Tetragonal LuMoO4 from first principles

This crystal was built from GdMoO4 (I41/amd; itself a constructed crystal) by replacing Gd by Lu.

How was it computed?
Our DFT code relaxed the cell in PBEsol, with our DFT code's soft PAW datasets, plane waves to 420 eV, Gaussian smearing of 0.1 eV. That geometry also served for r2SCAN (VASP). A copy was also relaxed with the machine-learned potential MACE-MPA-0.

Computing times, on virtual CPUs of a shared AMD EPYC server
Method | k-points | One run
PBEsol (our DFT code) | 7×7×7 | 2 min on 1 CPU
r2SCAN (VASP) | 7×7×7 | not given
HSE06 (our DFT code) | 7×7×7 | 5.7 min on 16 CPUs
HISS (our DFT code) | 4×4×4 | 2.9 min on 4 CPUs
HSE06 (VASP) | 4×4×4 | not given
MACE-MPA-0 | n/a | under 1 s on 1 CPU
PBEsol+DMFT (w2dynamics) | 6×6×6 | not given
One run is the wall time to compute the 12-atom cell from scratch, at fixed geometry with those k-points, plus any analysis of its bands, orbitals and charges, which differs between methods. DMFT's k-points and times are for primitive cells, which can have fewer atoms, and one run covers its bands and all the iterations of its loop.

A machine-learned potential finds that this structure, once disturbed, distorts and gains at least 6 meV per atom. PBEsol often misses the gap of magnetic compounds like this one. The density of states is a broadened average over interpolated bands, and can be 20% or more from the value at the Fermi level itself. Bulk LuMoO4 was computed with parallel spins. At its relaxed geometry under PBEsol, the lower of two antiparallel starts ends within 15 meV per magnetic atom, so the true order is left open.

Where are the atoms?
The crystal is tetragonal (I41/amd). Its primitive cell in extended XYZ format, in Å:
12
Lattice="-3.5293 3.5293 3.2664 3.5293 -3.5293 3.2664 3.5293 3.5293 -3.2664" pbc="T T T"
O 3.529 2.2 -1.243
O 3.529 1.33 2.877
O 4.859 0 0.39
O 2.2 3.529 1.243
O 0 1.33 2.023
O 3.529 -1.33 2.877
O 2.2 0 0.39
O 1.33 0 4.51
Mo 0 0 3.266
Mo 3.529 0 1.633
Lu 0 3.529 1.633
Lu 0 0 0

What does the calculation predict?
Property | PBEsol | MACE-MPA-0 | r2SCAN
Formation energy (eV/atom) | −2.543 | n/a | n/a
Spin moment per atom (μB) | 0.16 | n/a | 0.17
Volume per atom (Å³) | 13.56 | 14.24 | n/a
Density of states within 0.4 eV of E_F (states/eV per atom) | 0.51 | n/a | 0.36

It has no band gap in PBEsol, and the states at the Fermi level are mainly Mo d and O p. Dynamical mean-field theory (PBEsol+DMFT in w2dynamics; U = 3.7 eV and J = 0.53 eV on Mo d; a static U of 8 eV on O p; no 4f states) describes the paramagnet at 600 K. Such results depend on U and J, and some true Mott insulators stay metals. The paramagnet is a bad metal, in which d electrons of Mo scatter too strongly to form quasiparticles, so it has no mass enhancement. It has unscreened d moments of up to 0.8 μB.

What is known of its stability?
At 0 K, PBEsol finds it unstable, with imaginary vibration at the zone centre (down to 309i cm⁻¹).